Relaxed crystal structures

BaAgGe (P63/mmc), relaxed in r2SCAN:
{"group": "P6_3/mmc", "cell": {"a": 4.525, "c": 9.78}, "sites": [["Ba", "2a", 0, 0, 0], ["Ag", "2c", "1/3", "2/3", 0.25], ["Ge", "2d", "1/3", "2/3", 0.75]]}

Ba3In2Ge2 (Immm), relaxed in r2SCAN:
{"group": "Immm", "cell": {"a": 4.515, "b": 5.179, "c": 20.751}, "sites": [["Ba", "2a", 0, 0, 0], ["Ba", "4j", 0.5, 0, 0.1853], ["In", "4i", 0, 0, 0.4324], ["Ge", "4j", 0.5, 0, 0.3574]]}

KBa3Ge4 (Pmm2), relaxed in r2SCAN:
{"group": "Pmm2", "cell": {"a": 4.229, "b": 5.105, "c": 12.169}, "sites": [["K", "1d", 0.5, 0.5, 0.14], ["Ba", "1b", 0, 0.5, 0.8648], ["Ba", "1a", 0, 0, 0.353], ["Ba", "1c", 0.5, 0, 0.6349], ["Ge", "1a", 0, 0, 0.0589], ["Ge", "1c", 0.5, 0, 0.9345], ["Ge", "1b", 0, 0.5, 0.5625], ["Ge", "1d", 0.5, 0.5, 0.4362]]}

CsBa3Ge4 (Pmm2), relaxed in r2SCAN:
{"group": "Pmm2", "cell": {"a": 4.228, "b": 5.159, "c": 12.767}, "sites": [["Cs", "1d", 0.5, 0.5, 0.158], ["Ba", "1b", 0, 0.5, 0.8664], ["Ba", "1a", 0, 0, 0.3832], ["Ba", "1c", 0.5, 0, 0.6471], ["Ge", "1a", 0, 0, 0.0461], ["Ge", "1c", 0.5, 0, 0.9296], ["Ge", "1b", 0, 0.5, 0.5789], ["Ge", "1d", 0.5, 0.5, 0.4577]]}

RbBa3Ge4 (Pmm2), relaxed in r2SCAN:
{"group": "Pmm2", "cell": {"a": 4.235, "b": 5.148, "c": 12.333}, "sites": [["Rb", "1d", 0.5, 0.5, 0.1477], ["Ba", "1b", 0, 0.5, 0.8654], ["Ba", "1a", 0, 0, 0.3627], ["Ba", "1c", 0.5, 0, 0.6385], ["Ge", "1a", 0, 0, 0.0547], ["Ge", "1c", 0.5, 0, 0.9327], ["Ge", "1b", 0, 0.5, 0.5686], ["Ge", "1d", 0.5, 0.5, 0.4435]]}

NaBa3Ge4 (Pmm2), relaxed in r2SCAN:
{"group": "Pmm2", "cell": {"a": 4.196, "b": 4.987, "c": 12.068}, "sites": [["Na", "1d", 0.5, 0.5, 0.123], ["Ba", "1b", 0, 0.5, 0.8644], ["Ba", "1a", 0, 0, 0.3407], ["Ba", "1c", 0.5, 0, 0.6311], ["Ge", "1a", 0, 0, 0.0635], ["Ge", "1c", 0.5, 0, 0.9375], ["Ge", "1b", 0, 0.5, 0.5548], ["Ge", "1d", 0.5, 0.5, 0.428]]}

Ba4AlGe3 (Pmm2), relaxed in r2SCAN:
{"group": "Pmm2", "cell": {"a": 4.344, "b": 5.083, "c": 12.418}, "sites": [["Ba", "1d", 0.5, 0.5, 0.138], ["Ba", "1b", 0, 0.5, 0.8494], ["Ba", "1a", 0, 0, 0.3653], ["Ba", "1c", 0.5, 0, 0.6301], ["Al", "1a", 0, 0, 0.0469], ["Ge", "1c", 0.5, 0, 0.9287], ["Ge", "1b", 0, 0.5, 0.5591], ["Ge", "1d", 0.5, 0.5, 0.435]]}

KBa3Ge4 (Imm2), relaxed in r2SCAN:
{"group": "Imm2", "cell": {"a": 8.431, "b": 5.113, "c": 12.178}, "sites": [["K", "2a", 0, 0, 0.142], ["Ba", "2b", 0, 0.5, 0.6424], ["Ba", "4c", 0.2516, 0, 0.8639], ["Ge", "4c", 0.2485, 0, 0.5654], ["Ge", "2b", 0, 0.5, 0.938], ["Ge", "2a", 0, 0, 0.4409]]}

KBa3Ge4 (P2/m), relaxed in r2SCAN:
{"group": "P2/m", "cell": {"a": 8.43, "b": 5.118, "c": 12.145, "beta": 90.11}, "sites": [["K", "2n", 0.8775, 0.5, 0.1402], ["Ba", "2n", 0.3716, 0.5, 0.1339], ["Ba", "2m", 0.1199, 0, 0.3599], ["Ba", "2m", 0.6289, 0, 0.3596], ["Ge", "2m", 0.1259, 0, 0.0597], ["Ge", "2m", 0.6237, 0, 0.065], ["Ge", "2n", 0.3759, 0.5, 0.4348], ["Ge", "2n", 0.8736, 0.5, 0.4384]]}
